Relaxed structures: Pm-3m NbO(100) on P42/mnm IrO2(100)

5 cells of NbO(100) on 6 of IrO2(100), with [02-1] along [010]; the film is strained by +0.7% and −5.0% in the plane and +1.1% along its normal. The learned potential PET-MAD placed the film on the substrate, for up to three pairs of terminations. DFT then relaxed up to 6 Å on each side of the interface, with the rest of the substrate held and the rest of the film rigid, and the same atoms of each slab alone.

The interface (36 Ir, 45 Nb and 117 O atoms), relaxed in r2SCAN+rVV10:
198
Lattice="0 8.9403 0 -9.4765 0 0 0 0 40.32" pbc="T T F"
O -6.319 1.662 7.45
O -3.161 1.662 7.45
O -0.002 1.662 7.45
O -6.319 6.132 7.45
O -3.161 6.132 7.45
O -0.002 6.132 7.45
Ir -7.901 2.199 8.452
Ir -4.742 2.199 8.452
Ir -1.583 2.199 8.452
Ir -7.901 6.669 8.452
Ir -4.742 6.669 8.452
Ir -1.583 6.669 8.452
O -6.321 3.123 9.302
O -3.162 3.123 9.302
O -0.003 3.123 9.302
O -6.321 7.593 9.302
O -3.162 7.593 9.302
O -0.003 7.593 9.302
O -7.897 0.891 9.851
O -4.738 0.891 9.851
O -1.579 0.891 9.851
O -7.897 5.361 9.851
O -4.738 5.361 9.851
O -1.579 5.361 9.851
Ir -6.317 0.009 10.694
Ir -3.158 0.009 10.694
Ir 0 0.009 10.694
Ir -6.317 4.479 10.694
Ir -3.158 4.479 10.694
Ir 0 4.479 10.694
O -7.897 3.613 11.565
O -4.738 3.613 11.565
O -1.579 3.613 11.565
O -7.897 8.083 11.565
O -4.738 8.083 11.565
O -1.579 8.083 11.565
O -6.318 1.378 12.085
O -3.159 1.378 12.085
O -0.001 1.378 12.085
O -6.318 5.848 12.085
O -3.159 5.848 12.085
O -0.001 5.848 12.085
Ir -7.897 2.235 12.952
Ir -4.738 2.235 12.952
Ir -1.579 2.235 12.952
Ir -7.897 6.705 12.952
Ir -4.738 6.705 12.952
Ir -1.579 6.705 12.952
O -6.318 3.09 13.806
O -3.159 3.09 13.806
O 0 3.09 13.806
O -6.318 7.56 13.806
O -3.159 7.56 13.806
O 0 7.56 13.806
O -7.897 0.855 14.332
O -4.738 0.855 14.332
O -1.579 0.855 14.332
O -7.897 5.325 14.332
O -4.738 5.325 14.332
O -1.579 5.325 14.332
Ir -3.155 0.002 15.185
Ir -6.318 4.463 15.192
Ir -3.165 4.468 15.195
Ir -0.004 4.464 15.186
Ir -9.473 8.938 15.187
Ir -6.315 8.939 15.184
O -7.899 3.579 16.011
O -4.74 3.577 16.026
O -1.585 3.579 16.001
O -7.891 8.049 15.998
O -4.732 8.044 15.968
O -1.58 8.068 16.004
O -9.455 1.343 16.61
O -6.293 1.335 16.623
O -3.147 1.337 16.624
O -6.332 5.805 16.606
O -3.183 5.826 16.607
O -0.031 5.823 16.581
Ir -7.865 2.246 17.429
Ir -1.557 2.253 17.422
Ir -7.928 6.707 17.406
Ir -1.601 6.733 17.403
Ir -4.774 6.759 17.401
Ir -4.719 2.239 17.459
O -0.006 7.655 18.134
O -9.472 3.202 18.155
O -6.305 3.174 18.222
O -3.147 3.177 18.193
O -6.337 7.64 18.156
O -3.17 7.672 18.192
O -8.038 5.428 18.899
O -1.637 5.478 18.881
O -7.786 1.014 18.96
O -1.485 1.09 18.988
O -4.676 1.088 19.072
O -4.883 5.635 19.099
Ir -0.121 4.527 19.729
Ir -3.232 4.601 19.708
Ir -9.36 0.143 19.777
Ir -3.012 0.144 19.783
Ir -6.515 4.56 19.758
Ir -6.251 0.121 19.855
O -7.841 7.831 20.317
O -1.413 7.942 20.322
O -8.102 3.348 20.472
O -1.754 3.541 20.51
O -4.821 3.675 20.564
O -4.574 8.005 20.583
Nb -4.751 6.046 21.134
Nb -9.012 1.615 21.892
Nb -1.619 5.041 21.977
Nb -7.373 6.972 22.041
Nb -2.388 2.289 22.105
Nb -0.69 7.948 22.129
Nb -6.28 0.709 22.245
Nb -8.017 4.343 22.194
O -2.599 6.804 22.237
Nb -3.528 8.6 22.309
O -4.365 1.564 22.378
Nb -5.294 3.373 22.414
O -0.478 3.326 22.505
O -6.127 5.287 22.577
O -8.218 8.809 22.561
Nb -1.48 0.702 24.242
O -1.552 5.139 24.243
Nb -9.162 6.049 24.208
Nb -7.256 2.448 24.314
O -2.522 2.438 24.285
O -8.132 4.289 24.344
Nb -3.42 4.276 24.292
O -7.284 6.96 24.321
Nb -5.383 7.74 24.3
O -0.654 7.803 24.337
O -6.26 0.666 24.426
O -9.113 1.58 24.352
O -4.357 6.027 24.419
O -3.438 8.696 24.369
O -5.33 3.321 24.455
O -4.39 1.556 26.426
Nb -2.5 2.459 26.409
O -0.602 3.349 26.39
Nb -8.188 4.253 26.436
O -6.293 5.135 26.433
Nb -1.552 5.13 26.429
Nb -7.248 6.919 26.429
O -2.494 6.92 26.43
Nb -0.617 7.82 26.443
O -8.191 8.708 26.418
Nb -3.451 8.706 26.446
Nb -6.279 0.641 26.462
Nb -9.127 1.559 26.467
Nb -5.331 3.35 26.487
Nb -4.392 6.028 26.469
Nb -1.55 0.664 28.505
Nb -7.235 2.452 28.505
Nb -3.445 4.24 28.505
Nb -9.131 6.028 28.505
Nb -5.34 7.816 28.505
O -6.291 0.664 28.583
O -9.133 1.56 28.576
O -2.5 2.453 28.583
O -5.342 3.348 28.576
O -8.186 4.241 28.583
O -1.552 5.136 28.576
O -4.396 6.029 28.583
O -7.237 6.925 28.576
O -0.605 7.817 28.583
O -3.447 8.713 28.576
O -4.391 1.559 30.592
O -0.6 3.347 30.592
O -6.286 5.135 30.592
O -2.495 6.923 30.592
O -8.181 8.711 30.592
Nb -6.281 0.658 30.783
Nb -9.133 1.558 30.804
Nb -2.49 2.446 30.783
Nb -5.342 3.346 30.804
Nb -8.176 4.234 30.783
Nb -1.552 5.134 30.804
Nb -4.386 6.022 30.783
Nb -7.237 6.922 30.804
Nb -0.595 7.81 30.783
Nb -3.447 8.71 30.804
Nb -1.545 0.67 32.707
Nb -7.231 2.458 32.707
Nb -3.441 4.246 32.707
Nb -9.126 6.034 32.707
Nb -5.336 7.822 32.707
O -6.287 0.666 32.849
O -9.132 1.56 32.825
O -2.496 2.454 32.849
O -5.341 3.348 32.825
O -8.182 4.242 32.849
O -1.551 5.136 32.825
O -4.391 6.03 32.849
O -7.237 6.924 32.825
O -0.601 7.818 32.849
O -3.446 8.712 32.825

The strained slab of Pm-3m NbO(100) alone (45 Nb and 45 O atoms), relaxed in r2SCAN+rVV10:
90
Lattice="0 8.9403 0 -9.4765 0 0 0 0 25.6" pbc="T T F"
O -4.371 1.476 7.168
O -0.581 3.265 7.176
O -6.268 5.054 7.169
O -2.477 6.842 7.166
O -8.162 8.629 7.161
Nb -6.268 0.582 7.791
Nb -9.108 1.474 7.841
Nb -2.478 2.37 7.792
Nb -5.319 3.265 7.841
Nb -8.161 4.158 7.792
Nb -1.53 5.055 7.841
Nb -4.371 5.946 7.791
Nb -7.216 6.842 7.841
Nb -0.58 7.734 7.79
Nb -3.424 8.629 7.841
Nb -1.529 0.583 9.748
Nb -7.215 2.371 9.746
Nb -3.425 4.16 9.746
Nb -9.11 5.948 9.747
Nb -5.32 7.736 9.748
O -6.266 0.584 9.917
O -9.112 1.478 9.92
O -2.475 2.372 9.916
O -5.32 3.265 9.921
O -8.165 4.158 9.916
O -1.528 5.052 9.92
O -4.374 5.947 9.917
O -7.214 6.84 9.921
O -0.583 7.735 9.917
O -3.425 8.629 9.92
Nb -6.268 0.583 12.023
O -4.372 1.476 11.957
Nb -2.477 2.371 12.023
O -0.581 3.264 11.959
Nb -8.163 4.159 12.023
O -6.268 5.052 11.957
Nb -4.372 5.947 12.023
O -2.477 6.84 11.957
Nb -0.582 7.735 12.023
O -8.163 8.629 11.956
Nb -9.11 1.477 12.064
Nb -5.319 3.265 12.064
Nb -1.529 5.053 12.064
Nb -7.215 6.841 12.064
Nb -3.424 8.629 12.065
Nb -1.528 0.582 14.088
Nb -7.213 2.37 14.088
Nb -3.423 4.159 14.088
Nb -9.109 5.947 14.088
Nb -5.318 7.735 14.088
O -6.269 0.583 14.166
O -9.111 1.478 14.159
O -2.478 2.371 14.166
O -5.32 3.267 14.159
O -8.164 4.159 14.166
O -1.53 5.055 14.159
O -4.374 5.947 14.166
O -7.216 6.843 14.159
O -0.583 7.735 14.166
O -3.425 8.631 14.159
O -4.369 1.477 16.174
O -0.578 3.265 16.174
O -6.264 5.053 16.174
O -2.474 6.841 16.174
O -8.16 8.63 16.174
Nb -6.259 0.576 16.366
Nb -9.111 1.476 16.386
Nb -2.469 2.364 16.366
Nb -5.32 3.264 16.386
Nb -8.154 4.152 16.366
Nb -1.53 5.052 16.386
Nb -4.364 5.94 16.366
Nb -7.215 6.84 16.386
Nb -0.573 7.728 16.366
Nb -3.425 8.629 16.386
Nb -1.523 0.588 18.289
Nb -7.209 2.376 18.289
Nb -3.419 4.164 18.289
Nb -9.104 5.952 18.289
Nb -5.314 7.74 18.289
O -6.265 0.584 18.431
O -9.11 1.478 18.408
O -2.474 2.372 18.431
O -5.319 3.266 18.408
O -8.16 4.16 18.431
O -1.529 5.054 18.408
O -4.37 5.948 18.431
O -7.215 6.843 18.408
O -0.579 7.736 18.431
O -3.424 8.63 18.408
